Relaxed surfaces of AgCu2Sn (P63/mmc)

Miller indices refer to the conventional cell with roughly a = 4.5 Å, c = 7.6 Å. A slab's termination, or an adsorbate's site, needn't be the most stable one. Unless it was free, the lattice is the bulk crystal's, which may come from another functional.

A (10-12) slab (8 Ag, 16 Cu and 8 Sn atoms), relaxed in r2SCAN with the first 13 atoms held:
32
Lattice="4.3862 0 0 0 10.8698 0 0 0 24.4078" pbc="T T F"
Ag 2.193 0.125 10.37
Ag 0 5.56 10.37
Sn 0 2.4 10.822
Cu 2.193 4.164 10.776
Cu 2.193 8.714 11.681
Cu 0 10.621 11.774
Sn 2.193 6.065 12.633
Cu 0 4.301 12.68
Ag 2.193 2.905 13.086
Ag 0 8.34 13.086
Cu 0 1.509 13.492
Sn 2.193 10.615 13.539
Cu 0 6.059 14.398
Ag 2.193 8.015 7.305
Sn 2.193 0.076 7.406
Cu 0 9.458 7.512
Ag 0 3.448 7.987
Sn 2.193 5.13 7.982
Cu 0 6.798 8.098
Cu 0 0.763 8.791
Cu 2.193 2.339 8.95
Cu 2.193 6.97 9.9
Sn 0 8.671 10.007
Cu 2.193 7.76 14.573
Cu 2.193 4.922 15.262
Cu 2.193 1.683 15.361
Sn 0 3.308 15.474
Cu 2.193 9.81 16.038
Ag 0 0.388 16.061
Sn 0 8.338 16.26
Cu 0 5.587 16.707
Ag 2.193 6.877 17.136

A (10-12) slab (16 Ag, 32 Cu and 16 Sn atoms), relaxed in r2SCAN with the first 28 atoms held:
64
Lattice="8.7724 0 0 0 10.8698 0 0 0 25.2669" pbc="T T F"
Cu 0 4.301 10.915
Cu 4.386 4.301 10.915
Sn 2.193 6.065 10.869
Sn 6.579 6.065 10.869
Ag 2.193 2.905 11.322
Ag 6.579 2.905 11.322
Ag 0 8.34 11.322
Ag 4.386 8.34 11.322
Cu 0 1.509 11.728
Cu 4.386 1.509 11.728
Sn 2.193 10.615 11.774
Sn 6.579 10.615 11.774
Cu 0 6.059 12.633
Cu 4.386 6.059 12.633
Cu 2.193 7.966 12.727
Cu 6.579 7.966 12.727
Cu 2.193 1.646 13.632
Cu 6.579 1.646 13.632
Sn 0 3.41 13.586
Sn 4.386 3.41 13.586
Ag 0 0.25 14.038
Ag 4.386 0.25 14.038
Ag 2.193 5.685 14.038
Ag 6.579 5.685 14.038
Cu 2.193 9.724 14.445
Cu 6.579 9.724 14.445
Sn 0 7.96 14.491
Sn 4.386 7.96 14.491
Ag 2.409 10.058 7.694
Ag 6.363 10.058 7.694
Cu 0 0.215 7.803
Sn 0 8.409 8.091
Sn 4.386 8.201 8.207
Ag 4.386 5.344 8.327
Ag 0 5.438 8.299
Cu 2.173 6.831 8.362
Cu 6.6 6.831 8.362
Sn 0 2.609 8.775
Sn 4.386 2.405 8.913
Cu 2.2 4.105 9.051
Cu 6.573 4.105 9.051
Cu 2.092 1.116 9.39
Cu 6.68 1.116 9.39
Cu 4.386 10.621 9.691
Cu 2.187 8.764 9.947
Cu 6.585 8.764 9.947
Cu 0 10.555 10.091
Cu 4.386 5.345 15.338
Cu 2.356 3.445 15.581
Cu 6.416 3.445 15.581
Cu 0 5.04 15.613
Cu 4.386 1.96 15.957
Ag 0 2.397 16.326
Cu 0 9.915 16.314
Cu 4.386 9.945 16.319
Sn 2.19 0.687 16.448
Sn 6.582 0.687 16.448
Cu 0 7.185 16.953
Cu 4.386 7.187 17.013
Ag 2.2 8.636 17.014
Ag 6.572 8.636 17.014
Sn 2.146 5.704 17.128
Sn 6.627 5.704 17.128
Ag 4.386 4.006 17.51

A (21-30) slab (16 Ag, 32 Cu and 16 Sn atoms), relaxed in r2SCAN with the first 24 atoms held:
64
Lattice="7.774 0 0 0 11.6048 0 0 0 25.8858" pbc="T T F"
Cu 0.714 3.316 11.029
Cu 3.173 3.316 11.029
Sn 5.831 3.316 11.029
Ag 0 0.829 11.507
Ag 3.887 0.829 11.507
Sn 1.944 9.947 11.986
Cu 4.601 9.947 11.986
Cu 7.06 9.947 11.986
Cu 0.714 7.46 12.464
Cu 3.173 7.46 12.464
Sn 5.831 7.46 12.464
Ag 0 4.973 12.943
Ag 3.887 4.973 12.943
Sn 1.944 2.487 13.421
Cu 4.601 2.487 13.421
Cu 7.06 2.487 13.421
Cu 0.714 0 13.9
Cu 3.173 0 13.9
Sn 5.831 0 13.9
Ag 0 9.118 14.379
Ag 3.887 9.118 14.379
Sn 1.944 6.631 14.857
Cu 4.601 6.631 14.857
Cu 7.06 6.631 14.857
Sn 1.879 9.043 7.365
Cu 4.512 9.045 7.703
Cu 7.078 8.922 7.778
Ag 3.215 11.514 7.934
Sn 5.763 6.518 7.955
Cu 0.671 6.751 8.286
Ag 7.554 4.272 8.581
Ag 3.785 4.432 8.556
Sn 5.911 11.157 8.657
Cu 3.217 7.178 8.76
Sn 1.895 2.145 8.887
Cu 0.785 11.115 9.056
Cu 7.119 1.751 9.203
Cu 4.575 1.886 9.155
Cu 3.196 9.691 9.78
Ag 0.664 8.598 10.039
Ag 5.6 8.57 10.003
Cu 7.092 6.119 10.479
Sn 1.935 5.776 10.615
Cu 4.611 5.956 10.553
Cu 0.724 3.991 15.333
Sn 5.822 4.171 15.271
Cu 3.205 3.828 15.407
Ag 4.551 1.349 15.846
Ag 1.713 1.377 15.882
Cu 7.083 0.256 16.106
Cu 0.688 8.061 16.731
Cu 3.232 8.196 16.683
Cu 4.672 10.436 16.83
Sn 5.782 7.802 16.999
Cu 7.104 2.769 17.126
Sn 2.024 10.395 17.228
Ag 7.672 5.515 17.33
Ag 3.667 5.675 17.305
Cu 4.558 3.196 17.6
Sn 1.876 3.429 17.931
Ag 7.102 10.038 17.952
Cu 3.191 1.025 18.108
Cu 0.625 0.902 18.182
Sn 5.766 0.903 18.521

A (10-11) slab (12 Ag, 24 Cu and 12 Sn atoms), relaxed in r2SCAN with the first 18 atoms held:
48
Lattice="4.3862 0 0 0 17.3049 0 0 0 24.6388" pbc="T T F"
Cu 0 6.515 10.613
Cu 2.193 15.167 10.613
Cu 0 1.911 11.182
Cu 2.193 10.563 11.182
Ag 2.193 5.317 11.437
Ag 0 13.97 11.437
Cu 2.193 0.071 11.692
Cu 0 8.724 11.692
Cu 0 4.119 12.261
Cu 2.193 12.772 12.261
Sn 2.193 2.459 12.859
Sn 0 11.112 12.859
Ag 0 0.157 13.143
Ag 2.193 8.81 13.143
Sn 0 6.507 13.428
Sn 2.193 15.16 13.428
Cu 2.193 4.847 14.026
Cu 0 13.5 14.026
Ag 2.193 15.053 7.52
Cu 0 16.509 7.629
Ag 0 6.537 7.937
Ag 2.193 0.356 8.366
Cu 0 1.584 8.738
Ag 0 9.149 8.701
Cu 2.193 10.408 8.806
Cu 2.193 5.485 8.93
Cu 0 14.335 8.859
Sn 2.193 12.865 9.298
Sn 0 4.058 9.396
Cu 2.193 2.561 9.867
Sn 2.193 8.002 10.036
Cu 0 11.451 9.992
Sn 0 16.694 10.288
Ag 0 3.169 14.573
Cu 2.193 0.189 14.788
Cu 0 8.77 14.754
Cu 2.193 7.107 15.148
Cu 0 15.77 15.135
Ag 2.193 12.568 15.203
Cu 0 11.148 15.562
Cu 2.193 2.419 15.955
Sn 2.193 9.647 16.018
Sn 0 0.812 16.344
Ag 2.193 15.335 16.546
Ag 0 6.621 16.554
Sn 2.193 4.909 16.765
Sn 0 13.558 16.829
Cu 0 3.489 17.069

A (20-23) slab (14 Ag, 28 Cu and 14 Sn atoms), relaxed in r2SCAN with the first 17 atoms held:
56
Lattice="4.3862 0 0 2.1931 19.277 0 0 0 25.3785" pbc="T T F"
Ag 2.193 14.786 11.157
Cu 4.386 0.717 11.835
Sn 2.193 7.089 11.796
Cu 4.386 13.461 11.756
Ag 4.386 9.405 11.923
Cu 4.386 18.093 12.012
Cu 4.386 5.349 12.09
Sn 2.193 11.721 12.051
Ag 2.193 4.025 12.689
Cu 4.386 2.7 13.288
Sn 4.386 15.605 13.328
Cu 2.193 9.233 13.367
Cu 4.386 7.332 13.543
Ag 2.193 17.921 13.455
Sn 2.193 0.96 13.583
Cu 2.193 13.865 13.622
Ag 4.386 12.54 14.221
Sn 2.189 0.542 7.279
Ag 2.191 10.295 7.739
Cu 2.189 18.362 7.705
Ag 4.382 16.929 7.893
Cu 4.384 11.622 8.011
Cu 2.188 15.666 8.736
Cu 4.386 1.287 8.805
Sn 4.385 8.95 8.804
Sn 4.383 14.065 8.813
Cu 2.194 2.774 8.948
Cu 2.193 7.505 9.204
Ag 4.388 6.063 9.316
Cu 2.192 12.51 9.32
Ag 2.194 0.55 10.189
Cu 2.195 4.944 10.219
Sn 2.194 17.814 10.294
Cu 2.192 9.749 10.376
Cu 4.386 11.445 10.373
Sn 4.388 3.271 10.459
Cu 4.387 16.103 10.533
Sn 4.384 4.902 14.748
Cu 2.194 11.219 14.868
Sn 4.387 9.529 15.058
Cu 4.384 17.479 15.104
Ag 2.195 7.492 15.218
Cu 2.192 15.893 15.166
Cu 2.189 3.162 15.264
Ag 4.381 1.823 15.921
Cu 2.188 0.452 16.15
Ag 4.387 14.93 16.274
Sn 2.188 18.239 16.474
Cu 2.196 5.302 16.566
Cu 4.389 6.752 16.645
Sn 2.196 13.271 16.557
Cu 4.389 11.649 16.656
Ag 4.389 4.127 17.434
Ag 2.196 10.456 17.551
Cu 4.39 9.018 17.653
Sn 2.196 7.543 18.139

A (10-13) slab (20 Ag, 40 Cu and 20 Sn atoms), relaxed in r2SCAN with the first 26 atoms held:
80
Lattice="4.3862 0 0 0 27.5897 0 0 0 25.1033" pbc="T T F"
Sn 0 7.568 10.589
Cu 2.193 12.204 10.644
Sn 2.193 21.363 10.589
Cu 0 25.999 10.644
Ag 2.193 9.709 11.481
Ag 0 23.504 11.481
Cu 2.193 7.215 12.318
Cu 0 21.01 12.318
Cu 0 2.692 12.428
Sn 0 11.851 12.373
Cu 2.193 16.487 12.428
Sn 2.193 25.646 12.373
Ag 2.193 1.243 12.552
Ag 0 15.038 12.552
Sn 2.193 4.43 12.73
Cu 2.193 13.589 12.675
Sn 0 18.225 12.73
Cu 0 27.384 12.675
Cu 0 9.066 12.785
Cu 2.193 22.861 12.785
Ag 0 6.572 13.622
Ag 2.193 20.366 13.622
Cu 0 4.077 14.459
Sn 2.193 8.713 14.514
Cu 2.193 17.872 14.459
Sn 0 22.508 14.514
Ag 0 11.883 7.698
Ag 0 2.67 7.923
Ag 2.193 7.384 7.898
Sn 0 18.469 7.854
Sn 2.193 4.41 7.959
Cu 0 27.438 8.197
Cu 0 8.792 8.272
Ag 0 21.419 8.259
Cu 2.193 22.812 8.278
Cu 0 6.025 8.419
Sn 2.193 10.284 8.354
Cu 2.193 13.045 8.442
Cu 2.193 20.002 8.391
Sn 0 24.37 8.39
Ag 2.193 26.169 8.527
Cu 2.193 1.211 8.631
Ag 2.193 17.838 9.765
Cu 0 13.396 9.944
Cu 0 10.589 10.085
Cu 2.193 5.852 10.223
Sn 2.193 15.004 10.176
Cu 0 19.503 10.328
Cu 2.193 24.199 10.254
Sn 0 1.129 10.358
Ag 0 4.38 10.431
Cu 2.193 2.924 10.49
Cu 0 16.696 10.508
Cu 0 13.38 14.595
Cu 2.193 27.152 14.614
Sn 0 1.358 14.745
Ag 0 25.696 14.672
Cu 2.193 5.877 14.849
Cu 0 10.573 14.775
Sn 2.193 15.072 14.927
Cu 2.193 24.224 14.881
Cu 0 19.487 15.019
Cu 0 16.68 15.159
Ag 2.193 12.238 15.338
Cu 2.193 1.275 16.472
Ag 2.193 3.907 16.577
Sn 0 5.706 16.713
Cu 2.193 10.074 16.713
Cu 2.193 17.031 16.661
Sn 2.193 19.792 16.749
Cu 0 24.051 16.685
Cu 2.193 7.263 16.825
Ag 0 8.657 16.844
Cu 0 21.284 16.832
Cu 0 2.637 16.907
Sn 2.193 25.666 17.145
Sn 0 11.607 17.25
Ag 2.193 22.692 17.205
Ag 0 27.406 17.18
Ag 0 18.193 17.406

A (11-21) slab (20 Ag, 40 Cu and 20 Sn atoms), relaxed in r2SCAN with the first 30 atoms held:
80
Lattice="8.926 0 0 2.46 13.7497 0 0 0 24.9536" pbc="T T F"
Cu 2.93 2.777 10.56
Cu 8.623 9.652 10.56
Sn 5.078 0.989 10.894
Sn 1.845 7.864 10.894
Cu 5.071 3.784 11.227
Cu 10.764 10.659 11.227
Ag 4.615 6.368 11.421
Ag 10.308 13.243 11.421
Cu 7.393 2.077 11.615
Cu 4.16 8.952 11.615
Sn 7.386 4.872 11.949
Sn 4.153 11.747 11.949
Cu 0.608 3.084 12.283
Cu 6.301 9.959 12.283
Ag 2.308 1.085 12.477
Ag 8.001 7.96 12.477
Cu 9.701 5.961 12.671
Cu 6.468 12.836 12.671
Sn 2.923 4.173 13.004
Sn 8.616 11.048 13.004
Cu 6.148 0.093 13.338
Cu 2.915 6.968 13.338
Ag 5.693 2.677 13.532
Ag 2.46 9.552 13.532
Cu 5.238 5.261 13.726
Cu 10.931 12.136 13.726
Sn 8.463 1.182 14.06
Sn 5.23 8.056 14.06
Cu 7.378 6.268 14.394
Cu 4.145 13.143 14.394
Ag 0.834 0.435 7.507
Sn 5.355 12.331 7.664
Cu 8.341 2.618 7.947
Sn 8.454 5.217 7.935
Ag 3.437 1.538 8.187
Ag 9.175 8.597 8.207
Cu 1.638 3.49 8.252
Cu 7.255 10.575 8.383
Cu 7.668 13.362 8.407
Cu 1.787 6.47 8.538
Sn 9.695 11.57 8.569
Sn 3.869 4.703 8.722
Ag 5.965 2.806 8.82
Ag 2.897 9.67 8.833
Cu 7.395 0.515 8.984
Cu 4.005 7.324 9.139
Cu 6.278 5.546 9.47
Cu 3.145 12.33 9.459
Sn 6.323 8.391 9.769
Cu 5.16 10.726 9.773
Sn 0.636 1.566 10.066
Cu 8.411 6.78 10.123
Cu 5.292 13.488 10.199
Ag 1.219 4.789 10.434
Ag 7.497 11.93 10.564
Ag 5.271 10.865 14.39
Ag 9.09 4.256 14.52
Cu 1.898 2.265 14.831
Cu 7.476 9.308 14.754
Sn 9.672 7.479 14.888
Sn 3.985 0.654 15.184
Cu 7.608 12.069 15.181
Cu 4.031 3.499 15.483
Cu 9.623 10.465 15.495
Cu 6.303 1.722 15.815
Cu 2.914 8.531 15.97
Ag 4.343 6.239 16.133
Ag 9.871 13.125 16.12
Sn 6.44 4.342 16.231
Cu 8.522 2.575 16.416
Sn 3.074 11.225 16.384
Cu 5.1 9.433 16.546
Cu 5.514 12.221 16.57
Ag 1.134 0.449 16.747
Cu 8.67 5.556 16.701
Ag 6.872 7.508 16.766
Sn 1.855 3.828 17.019
Cu 1.968 6.427 17.006
Sn 7.413 10.464 17.29
Ag 9.475 8.61 17.446

A (11-22) slab (24 Ag, 48 Cu and 24 Sn atoms), relaxed in r2SCAN with the first 36 atoms held:
96
Lattice="8.926 0 0 0 15.1943 0 0 0 25.8603" pbc="T T F"
Ag 6.771 0 11.02
Ag 2.308 3.799 11.02
Ag 6.771 7.597 11.02
Ag 2.308 11.396 11.02
Cu 2.93 1.266 11.371
Cu 7.393 2.532 11.371
Cu 2.93 8.863 11.371
Cu 7.393 10.13 11.371
Sn 8.463 5.065 11.975
Sn 4 6.331 11.975
Sn 8.463 12.662 11.975
Sn 4 13.928 11.975
Cu 5.071 1.266 12.579
Cu 0.608 2.532 12.579
Cu 5.071 8.863 12.579
Cu 0.608 10.13 12.579
Ag 1.23 0 12.93
Ag 5.693 3.799 12.93
Ag 1.23 7.597 12.93
Ag 5.693 11.396 12.93
Cu 1.852 5.065 13.281
Cu 6.315 6.331 13.281
Cu 1.852 12.662 13.281
Cu 6.315 13.928 13.281
Sn 7.386 1.266 13.885
Sn 2.923 2.532 13.885
Sn 7.386 8.863 13.885
Sn 2.923 10.13 13.885
Cu 3.993 5.065 14.489
Cu 8.456 6.331 14.489
Cu 3.993 12.662 14.489
Cu 8.456 13.928 14.489
Ag 4.615 0 14.84
Ag 0.152 3.799 14.84
Ag 4.615 7.597 14.84
Ag 0.152 11.396 14.84
Ag 4.174 11.68 7.304
Ag 8.638 14.91 7.304
Cu 0.52 2.218 7.952
Cu 4.983 9.178 7.952
Sn 1.477 12.459 7.99
Sn 5.94 14.131 7.99
Ag 6.787 11.486 8.213
Ag 2.324 15.104 8.213
Sn 1.476 4.731 8.339
Sn 5.939 6.665 8.339
Ag 7.558 3.932 8.659
Ag 3.095 7.464 8.659
Cu 7.121 1.296 8.767
Cu 2.658 10.1 8.767
Cu 2.777 2.367 8.956
Cu 7.24 9.029 8.956
Cu 3.938 5.104 9.408
Cu 8.401 6.292 9.408
Cu 3.832 13.078 9.471
Cu 8.295 13.512 9.471
Cu 4.464 0.316 9.645
Cu 0.001 11.08 9.645
Sn 5.158 2.765 9.946
Sn 0.695 8.631 9.946
Sn 0.485 1.124 10.263
Sn 4.948 10.271 10.263
Cu 6.122 12.681 10.605
Cu 1.659 13.909 10.605
Cu 6.146 5.112 10.653
Cu 1.683 6.284 10.653
Cu 0.761 1.27 15.249
Cu 5.272 2.484 15.165
Cu 0.809 8.912 15.165
Cu 5.224 10.125 15.249
Sn 6.336 12.57 15.649
Sn 1.873 14.02 15.649
Sn 6.446 4.834 15.767
Sn 1.983 6.561 15.767
Cu 2.434 4.093 16.231
Cu 6.897 7.303 16.231
Cu 3.064 1.645 16.376
Cu 7.453 2.411 16.437
Cu 2.99 8.984 16.437
Cu 7.527 9.751 16.376
Cu 8.907 5.197 16.925
Cu 4.444 6.199 16.925
Cu 8.555 12.711 17.089
Cu 4.092 13.879 17.089
Ag 8.455 0.13 17.375
Ag 3.992 11.266 17.375
Ag 4.594 3.589 17.531
Ag 0.131 7.806 17.531
Sn 5.47 0.938 17.576
Sn 1.007 10.458 17.576
Sn 0.858 2.685 17.789
Sn 5.321 8.711 17.789
Cu 1.95 12.824 17.925
Cu 6.413 13.766 17.925
Ag 2.248 0.209 18.349
Ag 6.711 11.186 18.349

A (10-12) slab (8 Ag, 16 Cu and 8 Sn atoms), relaxed in r2SCAN with the first 16 atoms held:
32
Lattice="4.3862 0 0 0 10.8698 0 0 0 24.4078" pbc="T T F"
Ag 2.193 8.014 6.055
Sn 2.193 0.076 6.156
Cu 0 9.458 6.262
Ag 0 3.448 6.737
Sn 2.193 5.13 6.732
Cu 0 6.798 6.848
Cu 0 0.763 7.541
Cu 2.193 2.339 7.7
Cu 2.193 6.97 8.65
Sn 0 8.671 8.757
Ag 2.193 0.125 9.12
Ag 0 5.56 9.12
Cu 2.193 4.164 9.526
Sn 0 2.4 9.572
Cu 2.193 8.714 10.431
Cu 0 10.621 10.524
Sn 2.193 6.145 11.282
Cu 0 4.326 11.425
Ag 2.193 3.104 11.975
Sn 2.193 10.808 12.122
Cu 0 1.596 12.252
Ag 0 8.814 12.406
Cu 0 6.262 12.898
Cu 2.193 7.632 13.42
Cu 2.193 5.053 13.941
Cu 2.193 1.695 14.12
Sn 0 3.371 14.265
Cu 2.193 9.859 14.591
Ag 0 0.444 14.843
Cu 0 5.755 15.22
Sn 0 8.464 15.276
Ag 2.193 6.889 15.965

A (10-12) slab (8 Ag, 16 Cu and 8 Sn atoms), relaxed in r2SCAN with the first 16 atoms held:
32
Lattice="4.3862 0 0 0 10.8698 0 0 0 24.4078" pbc="T T F"
Ag 2.193 6.877 6.022
Cu 0 5.587 6.451
Sn 0 8.338 6.898
Ag 0 0.388 7.097
Cu 2.193 9.81 7.12
Sn 0 3.308 7.684
Cu 2.193 1.683 7.797
Cu 2.193 4.922 7.896
Cu 2.193 7.76 8.585
Cu 0 6.059 8.76
Sn 2.193 10.615 9.619
Cu 0 1.509 9.665
Ag 2.193 2.905 10.072
Ag 0 8.34 10.072
Cu 0 4.301 10.478
Sn 2.193 6.065 10.524
Cu 0 10.637 11.358
Cu 2.193 8.662 11.466
Sn 0 2.341 12.329
Cu 2.193 4.094 12.445
Ag 0 5.466 12.809
Ag 2.193 10.813 12.964
Sn 0 8.646 13.138
Cu 2.193 6.907 13.24
Cu 2.193 2.265 14.224
Cu 0 0.764 14.424
Cu 0 6.778 15.036
Ag 0 3.439 15.143
Sn 2.193 5.12 15.213
Cu 0 9.451 15.644
Ag 2.193 8.01 15.819
Sn 2.193 0.082 15.876

A (10-12) slab with H2O added as an adsorbate (16 Ag, 32 Cu, 2 H, 1 O and 16 Sn atoms), relaxed in r2SCAN with the first 32 atoms held:
67
Lattice="8.7724 0 0 0 10.8698 0 0 0 24.4078" pbc="T T F"
Ag 2.193 8.014 6.055
Ag 6.579 8.014 6.055
Sn 2.193 0.076 6.156
Sn 6.579 0.076 6.156
Cu 0 9.458 6.262
Cu 4.386 9.458 6.262
Ag 0 3.448 6.737
Ag 4.386 3.448 6.737
Sn 2.193 5.13 6.732
Sn 6.579 5.13 6.732
Cu 0 6.798 6.848
Cu 4.386 6.798 6.848
Cu 0 0.763 7.541
Cu 4.386 0.763 7.541
Cu 2.193 2.339 7.7
Cu 6.579 2.339 7.7
Cu 2.193 6.97 8.65
Cu 6.579 6.97 8.65
Sn 0 8.671 8.757
Sn 4.386 8.671 8.757
Ag 2.193 0.125 9.12
Ag 6.579 0.125 9.12
Ag 0 5.56 9.12
Ag 4.386 5.56 9.12
Cu 2.193 4.164 9.526
Cu 6.579 4.164 9.526
Sn 0 2.4 9.572
Sn 4.386 2.4 9.572
Cu 2.193 8.714 10.431
Cu 6.579 8.714 10.431
Cu 0 10.621 10.524
Cu 4.386 10.621 10.524
Sn 6.652 6.126 11.211
Sn 2.223 6.158 11.326
Cu 0.03 4.321 11.51
Cu 4.501 4.371 11.509
Ag 6.618 2.925 11.838
Ag 2.277 3.106 11.924
Sn 2.188 0.088 12.028
Cu 0.039 1.622 12.239
Sn 6.591 10.719 12.163
Cu 4.41 1.573 12.268
Ag 0.343 8.825 12.406
Ag 4.151 9.033 12.716
Cu 4.531 6.489 12.765
Cu 8.715 6.337 12.895
Cu 6.66 8.031 12.931
Cu 6.289 4.843 13.712
Cu 2.224 7.339 13.694
Cu 1.766 4.807 13.956
Cu 6.285 1.655 14.109
Cu 1.89 1.754 14.124
Sn 8.425 3.215 14.392
Sn 4.142 3.294 14.351
Cu 1.954 9.798 14.437
Ag 8.497 0.308 14.736
Cu 6.225 9.738 14.677
Ag 4.083 0.407 14.838
Cu 3.913 5.783 14.928
Cu 8.403 5.654 15.138
Sn 8.599 8.36 15.229
Ag 6.188 6.978 15.282
Sn 3.94 8.476 15.63
Ag 1.792 6.622 16.214
H 1.524 4.112 17.331
H 2.962 4.489 17.655
O 2.052 4.78 17.789

A (10-12) slab with NH3 added as an adsorbate (16 Ag, 32 Cu, 3 H, 1 N and 16 Sn atoms), relaxed in r2SCAN with the first 32 atoms held:
68
Lattice="8.7724 0 0 0 10.8698 0 0 0 24.4078" pbc="T T F"
Ag 2.193 6.877 6.022
Ag 6.579 6.877 6.022
Cu 0 5.587 6.451
Cu 4.386 5.587 6.451
Sn 0 8.338 6.898
Sn 4.386 8.338 6.898
Ag 0 0.388 7.097
Ag 4.386 0.388 7.097
Cu 2.193 9.81 7.12
Cu 6.579 9.81 7.12
Sn 0 3.308 7.684
Sn 4.386 3.308 7.684
Cu 2.193 1.683 7.797
Cu 6.579 1.683 7.797
Cu 2.193 4.922 7.896
Cu 6.579 4.922 7.896
Cu 2.193 7.76 8.585
Cu 6.579 7.76 8.585
Cu 0 6.059 8.76
Cu 4.386 6.059 8.76
Sn 2.193 10.615 9.619
Sn 6.579 10.615 9.619
Cu 0 1.509 9.665
Cu 4.386 1.509 9.665
Ag 2.193 2.905 10.072
Ag 6.579 2.905 10.072
Ag 0 8.34 10.072
Ag 4.386 8.34 10.072
Cu 0 4.301 10.478
Cu 4.386 4.301 10.478
Sn 2.193 6.065 10.524
Sn 6.579 6.065 10.524
Cu 4.472 10.59 11.379
Cu 8.636 10.678 11.397
Cu 2.221 8.699 11.524
Cu 6.558 8.703 11.497
Sn 4.444 2.266 12.26
Sn 8.725 2.375 12.32
Cu 2.394 4.155 12.46
Cu 6.432 4.166 12.48
Ag 4.391 5.918 12.465
Ag 2.195 0.228 12.697
Ag 0.04 5.171 12.99
Sn 0 8.682 13.074
Cu 6.745 6.836 13.174
Cu 2.07 6.879 13.244
Sn 4.377 8.664 13.231
Ag 6.504 10.725 13.218
Cu 6.622 2.327 14.227
Cu 2.164 2.384 14.226
Cu 0 0.817 14.402
Cu 4.424 1.099 14.646
Ag 4.408 3.86 14.595
Cu 4.404 6.604 14.981
Cu 0.022 6.908 14.975
Sn 2.077 5.144 15.303
Sn 6.712 5.192 15.286
Ag 8.752 3.305 15.448
Ag 6.523 8.168 15.548
Cu 0.002 9.5 15.594
Cu 4.459 9.718 15.637
Sn 2.187 0.099 15.709
Ag 2.306 8.099 15.693
Sn 6.674 0.262 16.078
H 2.225 2.26 17.53
N 2.021 1.287 17.745
H 1.071 1.233 18.099
H 2.664 0.964 18.459

A (10-12) slab (16 Ag, 32 Cu and 16 Sn atoms), relaxed in r2SCAN with the first 32 atoms held:
64
Lattice="8.7724 0 0 0 10.8698 0 0 0 24.4078" pbc="T T F"
Ag 2.193 6.877 6.022
Ag 6.579 6.877 6.022
Cu 0 5.587 6.451
Cu 4.386 5.587 6.451
Sn 0 8.338 6.898
Sn 4.386 8.338 6.898
Ag 0 0.388 7.097
Ag 4.386 0.388 7.097
Cu 2.193 9.81 7.12
Cu 6.579 9.81 7.12
Sn 0 3.308 7.684
Sn 4.386 3.308 7.684
Cu 2.193 1.683 7.797
Cu 6.579 1.683 7.797
Cu 2.193 4.922 7.896
Cu 6.579 4.922 7.896
Cu 2.193 7.76 8.585
Cu 6.579 7.76 8.585
Cu 0 6.059 8.76
Cu 4.386 6.059 8.76
Sn 2.193 10.615 9.619
Sn 6.579 10.615 9.619
Cu 0 1.509 9.665
Cu 4.386 1.509 9.665
Ag 2.193 2.905 10.072
Ag 6.579 2.905 10.072
Ag 0 8.34 10.072
Ag 4.386 8.34 10.072
Cu 0 4.301 10.478
Cu 4.386 4.301 10.478
Sn 2.193 6.065 10.524
Sn 6.579 6.065 10.524
Cu 4.388 10.586 11.347
Cu 8.769 10.678 11.376
Cu 2.218 8.681 11.501
Cu 6.553 8.68 11.503
Sn 4.4 2.26 12.236
Sn 0.012 2.363 12.307
Ag 4.386 5.963 12.443
Cu 2.387 4.16 12.463
Cu 6.394 4.166 12.462
Ag 0.005 5.12 13
Ag 6.497 10.847 13.023
Ag 2.277 10.855 13.013
Sn -0.001 8.74 13.11
Cu 2.024 6.846 13.2
Cu 6.748 6.843 13.205
Sn 4.385 8.705 13.283
Cu 2.154 2.352 14.226
Cu 6.639 2.352 14.218
Cu 0.004 0.72 14.294
Cu 4.394 1.067 14.58
Ag 4.398 3.85 14.565
Cu 0.009 6.9 14.947
Cu 4.403 6.551 14.97
Sn 2.035 5.098 15.249
Sn 6.761 5.098 15.255
Ag 0.01 3.121 15.577
Ag 2.303 8.131 15.577
Ag 6.494 8.144 15.57
Cu 0.012 9.5 15.627
Cu 4.395 9.754 15.678
Sn 2.135 0.22 15.934
Sn 6.653 0.228 15.942
